Relaxed point defects in Y2Si2O7 (P21/c)

Each is one defect in a periodic cell, named by the atoms that it adds and removes. Nearby atoms may have rearranged, and its site needn't be the most stable one. Unless it was free, the lattice is the bulk crystal's, which may come from another functional.

One interstitial Li atom (LiO56Si16Y16, charge -1), loosely relaxed in r2SCAN:
89
Lattice="-8.8136 0 -5.5542 0 -10.8518 0 -1.1763 0 11.1256" pbc="T T T"
O -8.381 -8.77 -4.154
Si -8.384 -4.226 -3.533
O -5.695 -10.241 -3.442
Y -6.222 -1.577 -3.378
O -6.126 -7.39 -2.997
O -9.06 -5.412 -2.643
O -7.384 -3.39 -2.566
Y -7.331 -9.183 -2.235
Si -5.107 -6.64 -1.976
O -7.762 -0.512 -2.009
O -5.134 -2.159 -1.452
O -3.945 -7.618 -1.396
O -8.702 -7.622 -1.308
O -1.266 -5.973 -0.79
Si -8.601 -1.19 -0.808
Si -3.966 -1.222 -0.833
O -5.965 -6.008 -0.734
Y -6.431 -3.814 -0.566
Y -1.737 -3.773 -0.511
O -6.46 -8.91 -0.178
O -1.736 -9.008 -0.144
O -4.654 -10.828 -0.019
O -7.64 -2.007 0.184
O -3.02 -2.034 0.205
Y -2.843 -7.089 0.514
Y -7.576 -7.09 0.61
O -8.082 -4.895 0.657
O -0.399 -0.535 0.728
Si -5.418 -9.649 0.823
O -3.356 -4.922 0.771
Si -0.771 -9.783 0.939
O -5.38 -3.291 1.321
O -4.297 -8.606 1.375
O -0.76 -3.316 1.429
O -8.967 -8.682 1.467
Si -8.924 -4.265 1.911
Si -4.227 -4.228 1.979
O -6.189 -10.329 2.092
Y -1.969 -1.536 2.108
Y -6.752 -1.677 2.232
O -1.713 -10.107 2.281
O -6.756 -7.414 2.637
O -2.056 -7.324 2.607
O -5 -5.398 2.823
O -7.896 -3.574 2.942
O -3.229 -3.411 2.974
O -8.449 -0.805 3.173
Y -3.342 -9.117 3.323
Y -8.049 -9.437 3.441
Si -5.782 -6.589 3.631
Si -1.033 -6.633 3.656
O -3.654 -0.496 3.695
O -9.26 -7.607 4.194
O -5.667 -2.236 4.155
O -1.057 -2.052 4.173
O -4.611 -7.529 4.265
Si -4.609 -1.23 4.824
Si -9.315 -0.881 4.806
O -1.899 -5.979 4.885
O -6.64 -5.92 4.855
Li -2.239 -0.761 4.946
Y -2.394 -3.81 5.01
Y -7.197 -3.713 5.042
O -2.314 -8.846 5.337
O -6.971 -8.837 5.377
O -0.604 -10.835 5.543
O -8.189 -1.825 5.705
O -5.402 -0.086 5.657
O -3.488 -1.917 5.81
Y -8.222 -7.086 6.073
Y -3.524 -7.043 6.139
O -3.977 -4.844 6.312
Si -6.029 -9.632 6.424
Si -1.311 -9.586 6.378
O -8.723 -4.891 6.357
O -1.263 -3.267 6.891
O -6 -3.217 6.929
O -4.824 -8.705 6.988
O -2.231 -10.313 7.508
Si -4.838 -4.173 7.54
Y -2.476 -1.646 7.956
O -2.606 -7.46 8.139
O -0.875 -5.498 8.22
O -5.561 -5.401 8.355
O -3.811 -3.427 8.555
Y -3.749 -9.273 8.907
Si -1.587 -6.658 9.117
O -4.239 -0.585 9.087
O -1.58 -2.142 9.832

One interstitial Li atom (LiO56Si16Y16, atomic moments summing to 0.5 μB), loosely relaxed in r2SCAN:
89
Lattice="-8.8136 0 -5.5542 0 -10.8518 0 -1.1763 0 11.1256" pbc="T T T"
O -8.376 -8.764 -4.171
O -5.698 -10.256 -3.453
Si -8.368 -4.217 -3.538
Y -6.177 -1.599 -3.334
O -6.139 -7.405 -2.995
O -9.085 -5.401 -2.677
O -7.379 -3.397 -2.547
Y -7.328 -9.194 -2.238
Si -5.12 -6.649 -1.981
O -7.771 -0.529 -2.02
O -3.964 -7.627 -1.39
O -5.127 -2.178 -1.421
O -8.699 -7.618 -1.334
O -1.279 -5.991 -0.768
Si -8.601 -1.194 -0.803
Si -3.967 -1.226 -0.813
O -5.972 -6.002 -0.74
Y -6.438 -3.812 -0.537
Y -1.754 -3.808 -0.512
O -1.736 -8.977 -0.161
O -6.458 -8.905 -0.188
O -4.663 -10.845 0.005
O -7.645 -1.995 0.208
O -2.991 -2.028 0.204
Y -2.883 -7.08 0.512
O -0.352 -0.432 0.53
Y -7.589 -7.077 0.573
O -8.087 -4.883 0.696
Si -5.432 -9.653 0.819
O -3.378 -4.904 0.77
Si -0.787 -9.733 0.928
O -4.302 -8.629 1.387
O -5.388 -3.254 1.355
O -0.72 -3.282 1.398
O -8.965 -8.671 1.457
Si -8.945 -4.242 1.936
Si -4.229 -4.202 1.988
O -6.24 -10.325 2.077
Y -1.955 -1.56 2.104
O -1.678 -10.16 2.25
Y -6.768 -1.672 2.254
O -6.739 -7.404 2.613
O -2.046 -7.352 2.583
O -4.991 -5.376 2.84
O -7.932 -3.519 2.97
O -3.21 -3.392 2.967
Y -3.316 -9.126 3.319
Y -7.969 -9.324 3.402
O -8.405 -0.707 3.394
Si -5.763 -6.59 3.621
Si -1.033 -6.634 3.628
O -3.651 -0.5 3.676
O -9.253 -7.595 4.191
O -4.6 -7.543 4.245
O -5.674 -2.234 4.153
O -1.054 -2.057 4.172
O -6.632 -5.94 4.847
Si -4.609 -1.225 4.808
Si -9.297 -1.044 4.821
O -1.9 -5.988 4.861
Li -2.236 -0.762 4.934
Y -2.382 -3.819 5.008
Y -7.147 -3.755 5.053
O -2.322 -8.871 5.35
O -6.983 -8.841 5.381
O -0.601 -10.843 5.556
O -5.398 -0.08 5.641
O -8.216 -1.889 5.764
O -3.492 -1.916 5.797
Y -8.222 -7.074 6.089
Y -3.52 -7.047 6.132
O -3.973 -4.847 6.306
Si -6.03 -9.636 6.419
Si -1.311 -9.596 6.394
O -8.697 -4.884 6.36
O -5.987 -3.222 6.934
O -1.279 -3.248 6.899
O -4.827 -8.705 6.98
O -2.207 -10.326 7.546
Si -4.84 -4.199 7.539
Y -2.58 -1.664 7.926
O -2.606 -7.456 8.139
O -0.897 -5.464 8.259
O -5.567 -5.43 8.334
O -3.826 -3.453 8.568
Y -3.775 -9.256 8.896
Si -1.597 -6.654 9.127
O -4.262 -0.581 9.093
O -1.569 -2.178 9.782

One interstitial Li atom (LiO112Si32Y32, charge +1), relaxed in r2SCAN:
177
Lattice="-8.2255 0 -11.117 9.4017 -10.8518 -0.0086 -9.4017 -10.8518 0.0086" pbc="T T T"
O -11.179 -12.829 -10.897
O -6.474 -12.826 -10.893
O -1.78 -12.815 -10.881
O -6.488 -1.985 -10.9
Y -6.477 -17.917 -10.598
Y -11.173 -7.059 -10.59
Y -6.439 -7.058 -10.586
Y -1.754 -7.061 -10.611
O -11.633 -15.722 -10.38
O -6.936 -15.724 -10.354
O -6.932 -4.867 -10.371
Si -13.678 -9.637 -10.316
Si -8.966 -9.622 -10.326
Si -4.273 -9.639 -10.328
Si 0.424 -9.648 -10.337
O -11.627 -4.866 -10.348
O -7.827 -19.524 -9.725
O -13.639 -14.084 -9.732
O -8.931 -14.075 -9.729
O -4.232 -14.083 -9.732
O -12.525 -8.656 -9.721
O -7.815 -8.65 -9.72
O -3.12 -8.662 -9.732
O -8.922 -3.22 -9.702
Si -12.484 -15.063 -9.148
Si -7.785 -15.056 -9.123
Si -3.086 -15.061 -9.122
O -14.528 -10.296 -9.078
O -9.829 -10.277 -9.095
O -5.126 -10.295 -9.092
O -0.429 -10.299 -9.097
Si -7.773 -4.216 -9.125
Y -10.282 -12.461 -8.877
Y -5.592 -1.632 -8.855
Y -5.593 -12.484 -8.849
Y -0.895 -12.477 -8.823
O -5.577 -18.262 -8.561
O -10.273 -7.402 -8.557
O -0.873 -7.396 -8.562
O -5.579 -7.388 -8.547
O -8.544 -16.25 -8.305
O -3.829 -16.278 -8.334
O -8.522 -5.426 -8.331
O -3.808 -5.419 -8.332
O -11.472 -14.284 -8.145
O -6.775 -14.293 -8.105
O -2.077 -14.297 -8.107
O -6.762 -3.452 -8.114
Y -6.76 -20.075 -7.83
Y -11.456 -9.217 -7.818
Y -6.753 -9.216 -7.82
Y -2.048 -9.225 -7.846
O -11.902 -11.416 -7.574
O -7.215 -11.409 -7.568
O -2.521 -11.405 -7.581
O 2.181 -11.414 -7.592
Si -4.566 -17.501 -7.545
Si -9.268 -6.641 -7.534
Si -4.562 -6.631 -7.538
Si 0.129 -6.636 -7.536
O -9.224 -13.048 -6.956
O -4.523 -13.044 -6.952
O -3.417 -7.63 -6.962
O -4.514 -2.202 -6.956
O -3.414 -18.478 -6.947
O 0.18 -13.047 -6.944
O -8.113 -7.617 -6.937
O 1.282 -7.615 -6.945
Si 1.33 -12.065 -6.352
O -5.415 -16.846 -6.305
O -0.72 -16.837 -6.307
Si -12.762 -12.08 -6.346
Si -8.073 -12.074 -6.343
Si -3.374 -12.066 -6.346
O -5.385 -5.972 -6.28
O -0.738 -5.982 -6.3
Y -10.578 -14.631 -6.166
Y -5.859 -14.652 -6.081
Y -1.186 -14.647 -6.064
Y -5.913 -3.783 -6.082
O -5.859 -19.758 -5.788
O -10.566 -8.88 -5.78
O -5.867 -8.87 -5.779
O -1.163 -8.884 -5.79
O -8.83 -10.876 -5.533
O -4.13 -10.861 -5.547
O 0.588 -10.854 -5.549
O -4.093 -0.024 -5.534
O -7.095 -12.866 -5.316
O -2.366 -12.828 -5.329
O 2.339 -12.825 -5.332
O -2.351 -2.011 -5.338
Y -2.369 -7.121 -5.079
Y 2.386 -7.093 -5.06
Y -2.347 -17.914 -5.046
Y -7.052 -7.064 -5.033
O -7.479 -15.751 -4.806
O -2.814 -15.722 -4.808
Si 4.552 -9.655 -4.768
Si -9.563 -9.639 -4.758
Si -4.872 -9.643 -4.757
Si -0.157 -9.639 -4.758
O -7.508 -4.869 -4.802
O -2.743 -4.904 -4.687
O -3.711 -19.514 -4.165
O -4.816 -14.084 -4.174
O -0.112 -14.085 -4.169
O -8.411 -8.665 -4.16
O -3.717 -8.667 -4.158
O 0.99 -8.656 -4.158
O -0.172 -3.366 -4.152
O -4.803 -3.212 -4.196
Si -8.302 -15.09 -3.579
Si -3.665 -15.062 -3.572
Si 1.036 -15.068 -3.573
O -10.424 -10.289 -3.519
O -5.727 -10.292 -3.521
O -1.022 -10.28 -3.522
O 3.697 -10.302 -3.527
Si -3.73 -4.213 -3.547
Li -1.348 -4.655 -3.383
Y -6.159 -12.477 -3.296
Y -1.475 -12.484 -3.292
Y 3.206 -12.484 -3.291
Y -1.481 -1.594 -3.298
O -1.466 -18.259 -3.002
O -6.174 -7.412 -2.987
O -1.464 -7.36 -3.005
O 3.238 -7.401 -3.005
O -4.415 -16.271 -2.773
O 0.293 -16.284 -2.78
O 0.28 -5.434 -2.777
O -4.501 -5.385 -2.745
O -7.349 -14.3 -2.556
O -2.659 -14.296 -2.554
O 2.047 -14.307 -2.554
O -2.623 -3.521 -2.55
Y -2.653 -20.059 -2.26
Y -7.359 -9.225 -2.253
Y -2.651 -9.218 -2.257
Y 2.078 -9.224 -2.265
Si -0.457 -17.496 -1.984
O -7.819 -11.427 -2.04
O -3.11 -11.403 -2.032
O 1.598 -11.409 -2.031
O 6.31 -11.43 -2.042
Si -5.187 -6.646 -1.957
Si 4.244 -6.635 -1.987
Si -0.44 -6.679 -1.946
O 0.689 -18.479 -1.384
O 4.313 -13.068 -1.41
O -5.113 -13.042 -1.393
O -0.408 -13.041 -1.393
O -3.999 -7.595 -1.389
O 0.71 -7.638 -1.365
O 5.393 -7.614 -1.387
O -0.42 -2.21 -1.411
Si -8.669 -12.077 -0.799
Si -3.962 -12.063 -0.796
Si 0.741 -12.063 -0.794
Si 5.442 -12.069 -0.801
O -1.304 -5.959 -0.757
O 3.382 -5.978 -0.756
O -1.307 -16.838 -0.746
O 3.374 -16.85 -0.72
Y 2.918 -14.652 -0.507
Y -6.467 -14.639 -0.504
Y -1.767 -14.646 -0.517
Y -1.782 -3.768 -0.424
O -1.761 -19.733 -0.225
O -6.46 -8.877 -0.22
O 2.948 -8.871 -0.227
O -1.74 -8.848 -0.232
O -4.703 -10.85 0.004
O -0.003 -10.844 -0.002
O 4.69 -10.849 -0.026
O -0.016 -0.011 -0.015
